Relaxed surfaces of IrRbO3 (P63/mmc)

Miller indices refer to the conventional cell with roughly a = 6.1 Å, c = 15.4 Å. A slab's termination, or an adsorbate's site, needn't be the most stable one. Unless it was free, the lattice is the bulk crystal's, which may come from another functional.

A (10-10) slab (12 Ir, 36 O and 12 Rb atoms), relaxed in r2SCAN:
60
Lattice="6.0957 0 0 0 15.4143 0 0 0 24.6983" pbc="T T F"
Rb 0 8.974 8.144
Rb 0 14.15 8.143
Rb 0 3.855 8.153
O 3.048 3.853 8.24
O 3.048 8.976 8.182
O 3.048 14.145 8.181
O 1.719 1.267 8.938
O 4.377 1.267 8.938
O 1.719 6.439 8.939
O 4.377 6.439 8.939
O 1.782 11.56 8.982
O 4.314 11.56 8.982
Ir 3.048 0.004 9.687
Ir 3.048 2.512 9.678
Ir 3.048 5.194 9.678
Ir 3.048 7.703 9.688
Ir 3.048 10.23 9.694
Ir 3.048 12.891 9.694
O 1.791 3.853 10.407
O 4.304 3.853 10.407
O 1.73 8.972 10.454
O 4.365 8.972 10.454
O 1.73 14.148 10.453
O 4.365 14.148 10.453
O 3.048 1.271 11.211
O 3.048 6.435 11.212
O 3.048 11.561 11.156
Rb 0 1.252 11.507
Rb 0 6.459 11.508
Rb 0 11.562 11.518
Rb 3.048 3.855 13.18
Rb 3.048 8.96 13.191
Rb 3.048 14.166 13.19
O 0 3.854 13.543
O 0 8.978 13.487
O 0 14.142 13.486
O 1.317 1.265 14.245
O 4.778 1.265 14.245
O 1.317 6.441 14.246
O 4.778 6.441 14.246
O 1.256 11.56 14.291
O 4.839 11.56 14.291
Ir 0 2.523 15.004
Ir 0 5.183 15.005
Ir 0 7.711 15.012
Ir 0 10.219 15.021
Ir 0 12.901 15.02
Ir 0 15.41 15.011
O 1.266 3.853 15.716
O 4.83 3.853 15.716
O 1.329 8.975 15.76
O 4.767 8.975 15.76
O 1.329 14.146 15.759
O 4.766 14.146 15.759
O 0 1.268 16.516
O 0 6.438 16.517
O 0 11.561 16.458
Rb 3.048 11.562 16.545
Rb 3.048 1.267 16.555
Rb 3.048 6.443 16.555

A (10-13) slab (18 Ir, 54 O and 18 Rb atoms), relaxed in r2SCAN with the first 36 atoms held:
90
Lattice="6.0957 0 0 3.0478 22.1001 0 0 0 26.9825" pbc="T T F"
O 1.317 5.715 11.644
O 4.779 5.715 11.644
O 4.839 20.485 11.632
O 7.352 20.485 11.632
O 4.365 13.105 11.668
O 7.826 13.105 11.668
Ir 6.096 7.132 12.01
Ir 3.048 14.534 12.047
Ir 6.096 21.936 12.083
O 1.731 1.253 12.449
O 4.365 1.253 12.449
O 4.365 15.963 12.425
O 7.826 15.963 12.425
O 1.256 8.583 12.461
O 4.839 8.583 12.461
Rb 6.096 3.726 13.557
Rb 3.048 11.139 13.605
Rb 6.096 18.483 13.581
O 3.048 3.567 13.735
O 6.096 10.957 13.759
O 3.048 18.262 13.796
Ir 3.048 1.593 13.888
Ir 6.096 8.995 13.924
Ir 3.048 16.29 13.851
O 6.096 7.024 13.979
O 3.048 14.328 14.016
O 6.096 21.719 14.04
Rb 3.048 6.802 14.194
Rb 6.096 14.146 14.17
Rb 3.048 21.559 14.218
O 1.731 1.932 15.326
O 4.365 1.932 15.326
O 4.304 16.702 15.314
O 7.887 16.702 15.314
O 1.317 9.322 15.35
O 4.779 9.322 15.35
O 6.084 2.718 6.77
O 6.213 16.934 7.27
O 3.087 9.465 7.356
Ir 6.09 3.615 8.203
Ir 6.15 18.238 8.352
Ir 3.065 10.759 8.451
O 4.858 19.671 8.718
O 7.402 19.699 8.722
O 1.394 4.809 8.823
O 4.689 4.806 8.828
O 1.772 12.197 8.81
O 4.346 12.205 8.806
Rb 3.048 7.211 9.667
Rb 6.1 14.799 9.878
Rb 6.099 0.226 10.026
O 6.093 7.188 10.069
O 3.056 14.596 10.097
Ir 6.106 20.056 10.148
O 6.11 22.04 10.13
O 6.096 3.263 10.18
Ir 6.094 5.219 10.176
Ir 3.05 12.625 10.214
O 6.091 18.042 10.298
O 3.045 10.635 10.404
Rb 3.046 3.375 10.794
Rb 6.098 10.772 10.823
Rb 3.057 18.22 10.806
Ir 3.069 3.369 15.727
Ir 6.069 10.77 15.754
Ir 3.084 18.157 15.782
O 4.403 4.736 16.227
O 4.731 12.141 16.234
O 1.943 4.851 16.288
O 7.192 12.261 16.317
O 4.433 19.524 16.279
O 8.084 19.654 16.332
Rb 6.125 7.01 16.805
Rb 3.006 14.43 16.834
Rb 6.185 21.798 16.86
Rb 6.161 2.849 17.64
O 3.186 3.27 17.694
Rb 2.941 10.292 17.665
O 5.934 10.679 17.712
Rb 6.223 17.658 17.652
Ir 3.326 5.248 17.822
Ir 5.8 12.666 17.831
O 3.219 18.093 17.754
Ir 3.396 20.065 17.871
O 2.334 6.609 18.237
O 6.781 14.035 18.246
O 8.536 21.471 18.236
O 4.745 5.22 18.867
O 4.379 12.632 18.875
O 4.811 20.009 18.922

A (10-11) slab (18 Ir, 54 O and 18 Rb atoms, net moment 2 μB), relaxed in r2SCAN with the first 41 atoms held:
90
Lattice="6.0957 0 0 3.0478 16.2932 0 0 0 31.7151" pbc="T T F"
Ir 6.096 3.871 12.517
Rb 3.048 10.548 12.944
O 4.839 7.751 13.08
O 7.352 7.751 13.08
O 6.096 10.456 13.165
Ir 6.096 6.253 13.333
O 6.096 2.179 13.545
O 1.317 4.824 13.647
O 4.779 4.824 13.647
Rb 3.048 2.117 13.777
Ir 6.096 8.78 14.199
Rb 3.048 15.378 14.598
O 4.779 12.608 14.706
O 7.413 12.608 14.706
O 6.096 15.278 14.89
Ir 6.096 11.162 15.014
O 6.096 7.046 15.138
O 4.779 9.716 15.323
O 7.413 9.716 15.323
Rb 3.048 6.946 15.431
Ir 6.096 13.544 15.83
Rb 6.096 3.914 16.252
O 1.731 1.207 16.381
O 4.365 1.207 16.381
O 3.048 3.852 16.483
Ir 6.096 16.071 16.696
O 6.096 11.869 16.864
O 4.839 14.573 16.949
O 7.352 14.573 16.949
Rb 3.048 11.776 17.085
Ir 3.048 2.16 17.511
Rb 6.096 8.838 17.938
O 1.791 6.041 18.074
O 4.304 6.041 18.074
O 3.048 8.745 18.159
Ir 3.048 4.542 18.327
O 3.048 0.468 18.54
O 1.731 3.113 18.642
O 4.365 3.113 18.642
Rb 6.096 0.406 18.771
Ir 3.048 7.07 19.193
O 4.834 9.784 8.069
Rb 6.255 12.421 8.139
O 3.284 12.077 8.215
Ir 3.409 10.266 8.994
O 2.388 8.879 9.185
O 4.434 14.336 9.717
O 7.828 14.262 9.697
O 6.1 0.636 9.907
Rb 3.044 0.826 9.85
Ir 3.133 12.876 10.011
O 8.108 11.299 10.165
O 4.475 11.44 10.2
Rb 6.18 9.046 10.696
Ir 3.056 15.194 10.817
O 1.316 2.894 11.403
O 4.774 2.897 11.404
Rb 3.043 5.5 11.417
O 6.095 5.574 11.484
Ir 6.09 1.46 11.702
O 3.057 13.536 11.888
O 4.298 16.235 11.945
O 7.886 16.225 11.938
Rb 6.114 13.675 12.225
Rb 6.096 13.605 19.507
O 4.312 11.025 19.748
O 7.88 11.026 19.749
O 3.048 13.696 19.79
Ir 3.048 9.509 19.998
O 3.048 5.314 20.132
Rb 6.096 5.193 20.279
O 1.743 8.063 20.288
O 4.352 8.063 20.288
Ir 3.048 12.041 20.871
Rb 3.047 1.996 21.134
O 4.296 15.879 21.416
O 7.895 15.878 21.416
O 6.095 2.382 21.584
Ir 3.048 14.362 21.653
O 3.048 10.321 21.799
Rb 6.096 10.087 21.884
O 4.399 12.951 21.975
O 7.793 12.951 21.975
Ir 6.095 0.631 22.547
Ir 6.095 3.037 23.443
O 3.048 15.175 23.437
Rb 6.096 15.023 23.575
O 1.303 1.584 23.655
O 4.792 1.584 23.655
O 6.094 4.63 24.018

A (20-21) slab (24 Ir, 72 O and 24 Rb atoms, net moment 2 μB), relaxed in r2SCAN with the first 55 atoms held:
120
Lattice="6.0957 0 0 3.0478 31.2774 0 0 0 28.4746" pbc="T T F"
O 4.365 30.873 11.962
O 7.826 30.873 11.962
Ir 3.048 27.014 12.072
O 4.365 23.02 12.16
O 7.826 23.02 12.16
Rb 3.048 7.345 12.275
O 6.096 7.321 12.513
O 3.048 20.393 12.482
Ir 3.048 29.495 12.497
Rb 6.096 20.369 12.72
O 1.317 4.693 12.835
O 4.779 4.693 12.835
Ir 6.096 0.7 12.922
O 4.365 28.118 13.033
O 7.826 28.118 13.033
Rb 3.048 12.475 13.153
O 3.048 25.452 13.277
Ir 6.096 3.333 13.373
O 6.096 12.418 13.386
Rb 6.096 25.4 13.581
O 1.256 9.735 13.733
O 4.839 9.735 13.733
Ir 6.096 5.815 13.798
O 1.256 1.894 13.863
O 4.839 1.894 13.863
Rb 3.048 17.507 14.015
Ir 6.096 8.296 14.223
O 3.048 30.488 14.21
O 6.096 17.454 14.319
Rb 6.096 30.432 14.443
O 4.779 14.789 14.563
O 7.413 14.789 14.563
Ir 6.096 10.929 14.674
O 1.317 6.936 14.762
O 4.779 6.936 14.762
Rb 3.048 22.538 14.876
O 6.096 4.308 15.083
Ir 6.096 13.411 15.099
O 6.096 22.514 15.115
Rb 3.048 4.284 15.321
O 4.779 19.887 15.436
O 7.413 19.887 15.436
Ir 6.096 15.893 15.524
O 1.317 12.033 15.634
O 4.779 12.033 15.634
Rb 3.048 27.668 15.755
O 6.096 9.368 15.879
Ir 6.096 18.526 15.975
O 6.096 27.612 15.988
Rb 3.048 9.316 16.183
O 4.839 24.929 16.335
O 7.352 24.929 16.335
Ir 6.096 21.008 16.4
O 4.839 17.087 16.464
O 7.352 17.087 16.464
Rb 5.931 13.542 8.12
O 2.809 13.206 8.252
O 1.251 10.931 8.476
O 3.048 18.282 9.138
Rb 6.101 18.477 9.059
Ir 2.668 11.551 9.328
O 4.362 15.608 9.354
O 1.666 15.693 9.356
O 3.657 10.2 9.785
Ir 2.961 14.296 9.889
O 3.049 23.396 9.912
Rb 6.096 23.472 9.892
O 4.068 12.757 10.311
O 1.609 12.917 10.31
Ir 3.041 16.713 10.311
O 7.831 20.748 10.251
O 4.372 20.751 10.254
Ir 3.055 19.383 10.778
O 3.048 28.504 10.794
Rb 6.096 28.555 10.757
O 4.311 25.813 11.14
O 7.88 25.814 11.14
Rb 5.995 10.651 11.184
Ir 3.049 21.891 11.193
O 1.8 17.924 11.258
O 4.304 17.91 11.256
Rb 3.048 2.274 11.633
O 3.038 15.251 11.636
Ir 3.048 24.38 11.617
O 6.096 2.257 11.727
Rb 6.079 15.448 11.948
Rb 6.097 1.364 16.547
O 3.05 1.477 16.801
O 6.096 14.4 16.801
Ir 6.096 23.491 16.836
Rb 3.048 14.352 16.893
O 4.832 30.112 17.186
O 7.362 30.111 17.186
O 4.765 22.129 17.35
Ir 6.096 26.126 17.281
Rb 6.091 6.211 17.406
O 7.426 22.129 17.35
Rb 3.048 19.523 17.737
O 6.096 19.514 17.674
Ir 6.096 28.657 17.682
O 3.04 6.677 17.779
Ir 3.049 0.015 18.132
O 1.798 3.888 18.06
O 4.294 3.892 18.06
O 4.789 27.274 18.207
O 7.403 27.273 18.207
Ir 3.048 2.431 18.537
O 6.096 24.559 18.484
Rb 3.048 24.511 18.56
Ir 3.044 5.103 19.012
O 1.696 1.087 19.079
O 4.401 1.088 19.08
O 6.097 29.748 19.332
Rb 3.049 29.62 19.419
Ir 3.036 7.621 19.51
O 3.03 9.29 19.813
O 1.734 6.216 19.952
O 4.346 6.224 19.953
O 3.046 3.518 20.17
Rb 6.094 3.403 20.317

A (11-23) slab (24 Ir, 72 O and 24 Rb atoms, net moment 2 μB), relaxed in r2SCAN with the first 45 atoms held:
120
Lattice="10.558 0 0 5.279 17.9222 0 0 0 26.2331" pbc="T T F"
Ir 10.558 5.684 11.218
Ir 5.279 11.702 11.244
Ir 10.558 17.721 11.27
O 9.798 3.937 11.713
O 4.519 9.94 11.73
O 9.833 15.931 11.669
O 3.758 0.874 11.908
Rb 8.798 0.888 11.916
Rb 3.519 6.833 11.899
O 9.107 6.833 11.899
Rb 8.798 12.779 11.882
O 14.316 12.793 11.89
O 4.519 3.726 12.068
O 9.798 9.729 12.085
O 15.112 15.658 12.129
Ir 5.279 13.868 12.528
Ir 5.279 1.964 12.554
Ir 10.558 7.982 12.58
O 6.039 0.202 13.04
O 11.283 6.192 12.98
O 6.039 12.121 13.023
Rb 1.76 3.04 13.193
O 6.8 3.054 13.201
Rb 7.039 9.071 13.227
O 12.079 9.057 13.218
O 6.73 15.017 13.21
Rb 12.318 15.017 13.21
O 6.004 5.919 13.44
O 11.318 11.91 13.379
O 6.039 17.913 13.396
Ir 5.279 4.129 13.839
Ir 10.558 10.148 13.865
Ir 5.279 16.166 13.891
O 4.519 2.382 14.334
O 4.554 14.376 14.29
O 9.798 8.385 14.351
O 3.828 5.278 14.52
Rb 8.798 5.278 14.52
Rb 3.519 11.224 14.503
O 9.037 11.238 14.512
O 14.316 17.241 14.529
Rb 8.798 17.255 14.537
O 9.798 2.171 14.69
O 4.519 8.174 14.707
O 9.833 14.103 14.75
O 11.443 12.807 6.915
O 0.84 0.885 6.966
O 6.156 6.829 6.958
O 11.377 15.012 8.234
Rb 7.12 0.356 8.334
O 11.356 3.11 8.251
Rb 12.41 6.376 8.333
O 6.083 9.028 8.268
Rb 7.115 12.294 8.32
Ir 10.678 13.057 8.426
Ir 10.66 1.185 8.48
Ir 5.399 7.104 8.466
O 4.623 5.591 9.028
O 9.907 11.541 8.98
O 15.181 17.584 9.047
O 9.234 14.228 9.141
O 9.209 2.352 9.211
O 3.937 8.265 9.211
O 9.798 5.361 9.433
O 4.548 11.291 9.467
O 9.833 17.303 9.497
Rb 3.469 2.713 9.565
Rb 8.744 8.686 9.588
Rb 14.019 14.724 9.609
Ir 10.571 3.586 9.923
Ir 5.284 9.502 9.939
Ir 10.575 15.477 9.888
O 11.258 13.639 10.246
O 0.702 1.77 10.305
O 5.976 7.677 10.305
O 1.566 4.659 10.599
O 6.802 10.618 10.606
O 12.064 16.633 10.614
O 6.034 13.492 10.735
O 6.031 1.556 10.758
Rb 7.08 4.89 10.842
O 11.288 7.485 10.791
Rb 12.37 10.858 10.833
Rb 7.089 16.821 10.835
Ir 10.554 0.439 15.18
Ir 5.284 6.384 15.193
Ir 10.568 12.313 15.167
O 6.016 4.601 15.631
Rb 7.154 1.472 15.661
Rb 12.432 7.557 15.712
O 11.306 10.541 15.652
Rb 7.169 13.454 15.654
O 6.018 16.599 15.663
O 1.423 1.648 15.809
O 6.7 7.593 15.812
O 11.992 13.507 15.806
O 11.297 4.565 15.912
O 6.08 10.527 15.96
O 11.386 16.441 15.977
Ir 10.527 2.798 16.465
Ir 5.236 8.749 16.481
Ir 10.546 14.665 16.508
O 9.817 1.033 16.891
O 4.519 6.953 16.882
O 9.822 12.867 16.878
Rb 3.52 3.382 16.97
Rb 8.763 9.437 16.978
Rb 14.072 15.282 16.962
O 9.019 3.895 17.063
O 3.693 9.798 17.138
O 9.007 15.721 17.164
Ir 10.474 5.087 17.608
Ir 5.125 11.039 17.573
Ir 10.446 16.956 17.598
O 5.068 0.678 18.083
O 5.027 12.684 18.058
O 11.281 3.378 18.168
O 10.426 6.676 18.238
O 5.933 9.346 18.186
O 11.256 15.257 18.204

A (11-25) slab (30 Ir, 90 O and 30 Rb atoms, net moment 0.3 μB), relaxed in r2SCAN with the first 57 atoms held:
150
Lattice="10.558 0 0 5.279 21.6757 0 0 0 26.7493" pbc="T T F"
O 6.73 15.845 11.403
Rb 12.318 15.845 11.403
Ir 10.558 2.986 11.548
O 9.798 1.171 11.606
O 11.283 4.819 11.594
Rb 3.519 11.851 11.741
O 9.037 11.863 11.753
O 4.519 0.88 11.9
Ir 10.558 20.728 11.945
O 11.318 18.901 11.991
O 6.8 7.917 12.138
Rb 12.318 7.929 12.149
O 4.554 14.962 12.297
Ir 5.279 16.795 12.342
O 6.039 18.61 12.285
Rb 3.519 3.936 12.487
O 9.107 3.936 12.487
Ir 10.558 12.752 12.632
O 11.318 10.937 12.689
O 9.833 14.585 12.677
Rb 7.039 21.618 12.825
O 12.079 21.63 12.837
Ir 5.279 8.819 13.029
O 6.039 10.646 12.984
O 4.519 6.991 13.074
Rb 8.798 17.696 13.233
O 14.316 17.684 13.221
O 11.283 3.052 13.381
Ir 10.558 4.886 13.426
O 9.798 6.701 13.369
Rb 7.039 13.702 13.571
O 12.009 13.702 13.571
Ir 5.279 0.843 13.716
O 6.004 2.676 13.761
O 9.798 20.704 13.773
O 3.758 9.72 13.92
Rb 8.798 9.709 13.909
Ir 5.279 18.585 14.113
O 15.077 20.413 14.067
O 6.039 16.758 14.158
O 1.521 5.775 14.305
Rb 7.039 5.786 14.317
O 9.833 12.819 14.464
Ir 10.558 14.652 14.51
O 11.318 16.467 14.452
O 3.828 1.793 14.655
Rb 8.798 1.793 14.655
Ir 5.279 10.609 14.799
O 4.554 12.443 14.845
O 6.039 8.794 14.857
O 6.8 19.487 15.004
Rb 12.318 19.475 14.992
O 9.798 4.849 15.242
Ir 10.558 6.676 15.196
O 11.318 8.504 15.151
O 9.037 15.541 15.389
Rb 14.077 15.553 15.4
O 10.62 16.001 6.886
O 14.688 20.146 6.93
O 9.816 9.109 7.298
O 0.755 1.027 7.88
O 5.071 11.423 7.966
Ir 15.68 21.066 7.956
Ir 10.589 17.068 8.195
O 9.723 18.821 8.325
O 4.109 4.265 8.376
Rb 3.593 8.702 8.574
O 6.94 4.361 8.695
O 5.996 14.716 8.668
Rb 1.412 4.718 8.84
Ir 10.538 9.05 8.844
Ir 5.18 12.908 8.829
Rb 3.496 0.27 9.119
O 11.325 7.457 9.061
O 9.825 10.943 9.098
Ir 5.409 5.047 9.222
O 12.055 17.862 9.228
O 6.056 6.904 9.408
O 3.739 13.994 9.549
Rb 7.026 18.075 9.546
Ir 10.519 1.074 9.716
O 9.81 2.901 9.714
O 5.911 20.821 9.665
O 11.974 10.012 9.882
Rb 8.802 14.161 9.862
O 9.84 16.942 10.041
Ir 10.576 18.777 10.108
O 11.266 20.625 10.137
O 3.895 6.111 10.246
Rb 7.167 10.206 10.281
O 6.11 12.999 10.533
Ir 5.272 14.855 10.456
O 4.553 16.701 10.526
O 1.442 2.034 10.63
Rb 8.744 6.308 10.603
O 9.922 9.147 10.766
O 11.317 12.843 10.817
Ir 10.583 11.007 10.851
Rb 7.14 2.385 11.03
O 9.112 19.757 11.022
O 6.018 5.193 11.108
Ir 5.274 7.031 11.223
O 4.532 8.912 11.2
Rb 13.995 19.927 11.331
O 6.057 0.778 15.56
Ir 5.329 2.64 15.603
Rb 12.387 11.456 15.555
O 4.575 4.459 15.718
O 6.736 11.576 15.715
Rb 3.395 7.478 15.934
O 4.543 18.549 15.93
Ir 5.275 20.391 15.91
O 0.666 0.578 15.992
O 9.155 7.668 16.068
Rb 1.84 3.403 16.186
O 9.71 18.427 16.207
O 11.28 14.759 16.322
Ir 10.534 16.582 16.31
Rb 8.67 21.19 16.485
O 6.701 3.584 16.603
O 4.606 10.696 16.636
O 9.799 10.327 16.749
Ir 5.306 12.532 16.691
O 6.064 14.377 16.713
Rb 7.022 17.232 16.941
O 14.457 21.4 16.884
O 11.282 6.78 16.966
Ir 10.603 8.724 17.116
Rb 8.889 13.071 17.165
O 12.065 17.464 17.188
O 4.544 2.742 17.4
Ir 5.19 4.622 17.609
O 12.185 9.346 17.566
Rb 7.113 9.383 17.631
O 3.864 13.439 17.631
O 9.841 2.275 17.703
O 6.043 20.462 17.659
Ir 10.621 0.682 17.922
Ir 10.621 18.544 17.93
Rb 9.204 5.105 18.044
O 3.629 5.239 18.121
O 9.806 16.734 18.086
Rb 7.004 0.979 18.226
O 6.47 5.444 18.439
O 6.157 12.485 18.465
O 9.681 8.358 18.578
Ir 5.374 14.284 18.565
O 10.739 20.028 18.796
O 0.787 0.607 19.465
O 5.43 15.438 19.8

A (11-25) slab (30 Ir, 90 O and 30 Rb atoms, net moment 2.4 μB), relaxed in r2SCAN with the first 57 atoms held:
150
Lattice="10.558 0 0 5.279 21.6757 0 0 0 26.7493" pbc="T T F"
O 6.73 15.845 11.403
Rb 12.318 15.845 11.403
Ir 10.558 2.986 11.548
O 9.798 1.171 11.606
O 11.283 4.819 11.594
Rb 3.519 11.851 11.741
O 9.037 11.863 11.753
O 4.519 0.88 11.9
Ir 10.558 20.728 11.945
O 11.318 18.901 11.991
O 6.8 7.917 12.138
Rb 12.318 7.929 12.149
O 4.554 14.962 12.297
Ir 5.279 16.795 12.342
O 6.039 18.61 12.285
Rb 3.519 3.936 12.487
O 9.107 3.936 12.487
Ir 10.558 12.752 12.632
O 11.318 10.937 12.689
O 9.833 14.585 12.677
Rb 7.039 21.618 12.825
O 12.079 21.63 12.837
Ir 5.279 8.819 13.029
O 6.039 10.646 12.984
O 4.519 6.991 13.074
Rb 8.798 17.696 13.233
O 14.316 17.684 13.221
O 11.283 3.052 13.381
Ir 10.558 4.886 13.426
O 9.798 6.701 13.369
Rb 7.039 13.702 13.571
O 12.009 13.702 13.571
Ir 5.279 0.843 13.716
O 6.004 2.676 13.761
O 9.798 20.704 13.773
O 3.758 9.72 13.92
Rb 8.798 9.709 13.909
Ir 5.279 18.585 14.113
O 15.077 20.413 14.067
O 6.039 16.758 14.158
O 1.521 5.775 14.305
Rb 7.039 5.786 14.317
O 9.833 12.819 14.464
Ir 10.558 14.652 14.51
O 11.318 16.467 14.452
O 3.828 1.793 14.655
Rb 8.798 1.793 14.655
Ir 5.279 10.609 14.799
O 4.554 12.443 14.845
O 6.039 8.794 14.857
O 6.8 19.487 15.004
Rb 12.318 19.475 14.992
O 9.798 4.849 15.242
Ir 10.558 6.676 15.196
O 11.318 8.504 15.151
O 9.037 15.541 15.389
Rb 14.077 15.553 15.4
O 10.538 16.005 6.871
O 14.736 20.077 6.949
O 9.82 9.12 7.301
O 0.786 1.008 7.91
O 5.088 11.443 7.932
Ir 5.134 21.038 7.976
Ir 10.552 17.073 8.18
O 9.704 18.832 8.308
O 4.109 4.288 8.361
Rb 3.592 8.688 8.572
O 6.94 4.375 8.688
O 5.998 14.721 8.668
Rb 1.4 4.691 8.834
Ir 10.541 9.056 8.847
Ir 5.187 12.912 8.818
Rb 3.489 0.229 9.075
O 11.324 7.461 9.058
O 9.829 10.951 9.101
Ir 5.409 5.06 9.214
O 12.026 17.868 9.2
O 6.059 6.916 9.41
Rb 7.02 18.091 9.531
O 3.744 13.983 9.559
Ir 10.533 1.064 9.72
O 9.809 2.886 9.715
O 5.948 20.841 9.698
O 11.976 10.018 9.883
Rb 8.803 14.166 9.856
O 9.832 16.933 10.033
Ir 10.568 18.777 10.098
O 11.261 20.63 10.134
O 3.895 6.12 10.24
Rb 7.168 10.203 10.281
O 6.1 12.997 10.534
Ir 5.273 14.855 10.457
O 4.555 16.699 10.526
O 1.45 2.04 10.635
Rb 8.748 6.302 10.611
O 9.924 9.153 10.766
O 11.321 12.851 10.818
Ir 10.586 11.014 10.853
Rb 7.149 2.383 11.02
O 9.116 19.752 11.03
O 6.016 5.197 11.102
Ir 5.274 7.033 11.223
O 4.531 8.913 11.2
Rb 14 19.933 11.306
O 6.051 0.77 15.556
Ir 5.328 2.636 15.602
Rb 12.385 11.437 15.559
O 4.577 4.455 15.722
O 6.736 11.577 15.714
Rb 3.384 7.477 15.942
O 4.543 18.547 15.931
Ir 5.274 20.388 15.91
O 0.665 0.575 15.995
O 9.153 7.665 16.07
Rb 1.838 3.417 16.184
O 9.717 18.425 16.207
O 11.277 14.757 16.322
Ir 10.532 16.581 16.309
Rb 8.672 21.192 16.481
O 6.701 3.568 16.605
O 4.607 10.699 16.636
O 9.791 10.327 16.745
Ir 5.307 12.534 16.691
O 6.066 14.378 16.71
Rb 7.02 17.233 16.949
O 14.457 21.395 16.887
O 11.279 6.78 16.966
Ir 10.596 8.725 17.118
Rb 8.891 13.058 17.169
O 12.059 17.469 17.182
O 4.54 2.734 17.404
Ir 5.186 4.607 17.615
O 12.181 9.34 17.574
Rb 7.118 9.379 17.633
O 3.864 13.443 17.628
O 9.841 2.268 17.711
O 6.043 20.456 17.658
Ir 10.621 0.676 17.924
Ir 10.615 18.54 17.939
Rb 9.203 5.119 18.043
O 3.63 5.243 18.122
O 9.801 16.73 18.086
Rb 7 0.989 18.225
O 6.467 5.408 18.462
O 6.156 12.489 18.464
O 9.677 8.366 18.588
Ir 5.374 14.288 18.561
O 10.728 20.01 18.825
O 0.792 0.596 19.465
O 5.431 15.447 19.793

A (20-23) slab (30 Ir, 90 O and 30 Rb atoms, net moment 1.6 μB), relaxed in r2SCAN with the first 87 atoms held:
150
Lattice="6.0957 0 0 3.0478 34.6586 0 0 0 30.127" pbc="T T F"
O 6.096 23.331 12.234
O 6.096 0.209 12.304
O 3.048 11.731 12.288
Rb 3.048 0.114 12.524
Rb 6.096 11.608 12.493
Rb 3.048 23.19 12.508
O 1.256 5.79 12.646
O 4.839 5.79 12.646
O 1.731 17.374 12.622
O 4.365 17.374 12.622
O 4.779 28.897 12.607
O 7.413 28.897 12.607
Ir 6.096 4.271 12.681
Ir 3.048 15.915 12.727
Ir 6.096 27.422 12.704
O 1.317 2.811 12.786
O 4.779 2.811 12.786
O 1.791 14.395 12.762
O 4.304 14.395 12.762
O 4.779 25.947 12.801
O 7.413 25.947 12.801
Rb 3.048 8.578 12.915
Rb 6.096 20.071 12.884
Rb 3.048 31.654 12.9
O 6.096 8.454 13.12
O 3.048 19.977 13.104
O 6.096 31.513 13.174
Ir 6.096 6.647 13.901
Ir 3.048 18.154 13.878
Ir 6.096 29.662 13.855
O 6.096 4.796 14.581
O 6.096 27.855 14.636
O 3.048 16.332 14.651
Rb 3.048 27.731 14.841
Rb 3.048 4.655 14.856
Rb 6.096 16.237 14.871
O 1.317 10.362 14.955
O 4.779 10.362 14.955
Ir 3.048 20.394 15.028
O 4.304 21.914 14.993
O 7.887 21.914 14.993
O 4.779 33.497 14.97
O 7.413 33.497 14.97
O 1.317 7.412 15.149
O 4.779 7.412 15.149
Ir 6.096 8.887 15.052
O 1.731 18.934 15.134
O 4.365 18.934 15.134
O 4.839 30.518 15.11
O 7.352 30.518 15.11
Ir 6.096 32.038 15.075
Rb 6.096 1.536 15.232
Rb 3.048 13.118 15.247
Rb 6.096 24.701 15.263
O 3.048 1.441 15.452
O 6.096 12.977 15.522
O 3.048 24.577 15.468
Ir 6.096 11.126 16.202
Ir 3.048 22.77 16.249
Ir 6.096 34.277 16.226
O 3.048 20.919 16.929
O 6.096 9.319 16.984
O 6.096 32.455 16.999
Rb 3.048 9.195 17.189
Rb 6.096 20.778 17.204
Rb 3.048 32.36 17.219
O 1.791 3.378 17.341
O 4.304 3.378 17.341
O 1.317 14.962 17.318
O 4.779 14.962 17.318
O 4.365 26.485 17.302
O 7.826 26.485 17.302
Ir 3.048 1.859 17.376
Ir 6.096 13.502 17.423
Ir 3.048 25.01 17.4
O 1.731 0.399 17.481
O 4.365 0.399 17.481
O 1.256 11.983 17.458
O 4.839 11.983 17.458
O 4.365 23.535 17.497
O 7.826 23.535 17.497
Rb 6.096 6.165 17.61
Rb 3.048 17.659 17.58
Rb 6.096 29.242 17.595
O 3.048 6.042 17.815
O 6.096 17.565 17.8
O 3.048 29.1 17.87
O 4.823 8.563 7.99
O 3.273 10.82 8.447
Rb 6.249 11.156 8.399
O 2.356 7.531 8.938
Ir 3.393 8.917 8.962
O 3.047 32.752 9.706
O 6.101 24.613 9.793
O 1.722 12.778 10.238
O 1.296 1.131 10.295
O 4.798 1.131 10.296
O 1.995 9.777 10.27
O 4.465 9.908 10.324
Ir 3.121 11.358 10.337
O 4.426 12.844 10.264
Ir 3.047 34.308 10.387
Rb 6.16 7.412 10.469
Rb 3.042 3.615 10.558
O 6.094 3.819 10.777
O 3.053 15.371 10.833
Rb 6.096 15.506 10.796
Rb 3.048 27.436 10.845
O 6.095 26.905 10.872
Ir 6.095 1.978 11.511
Ir 3.052 13.527 11.487
Ir 6.096 24.962 11.473
Ir 3.044 4.243 18.615
Ir 6.096 15.795 18.591
Ir 3.048 27.281 18.594
O 3.042 2.386 19.271
O 6.097 13.954 19.326
O 3.048 25.46 19.309
Rb 6.096 2.156 19.391
Rb 6.096 25.376 19.386
Rb 6.024 10.347 19.64
Rb 3.053 14.163 19.553
Ir 6.096 18.121 19.72
O 4.3 31.037 19.735
O 7.89 31.037 19.735
O 1.671 4.934 19.833
Ir 2.977 6.411 19.766
O 1.627 7.857 19.787
O 4.098 7.99 19.839
O 4.799 16.641 19.806
O 7.394 16.641 19.806
O 4.372 28.037 19.85
O 7.819 28.037 19.849
Ir 3.047 29.506 19.787
Rb 6.094 33.486 19.776
O 4.376 4.999 19.856
O 3.046 33.782 20.211
O 6.096 19.669 20.411
Ir 3.046 31.934 20.984
Ir 2.697 8.843 21.152
O 3.736 10.226 21.18
Rb 5.954 6.538 21.744
O 2.826 6.941 21.657
O 3.047 30.084 21.658
Rb 6.095 29.946 21.779
O 1.267 9.194 22.121
Ir 3.045 34.231 22.129
O 4.345 32.755 22.195
O 7.842 32.754 22.195
O 6.091 1.11 22.845
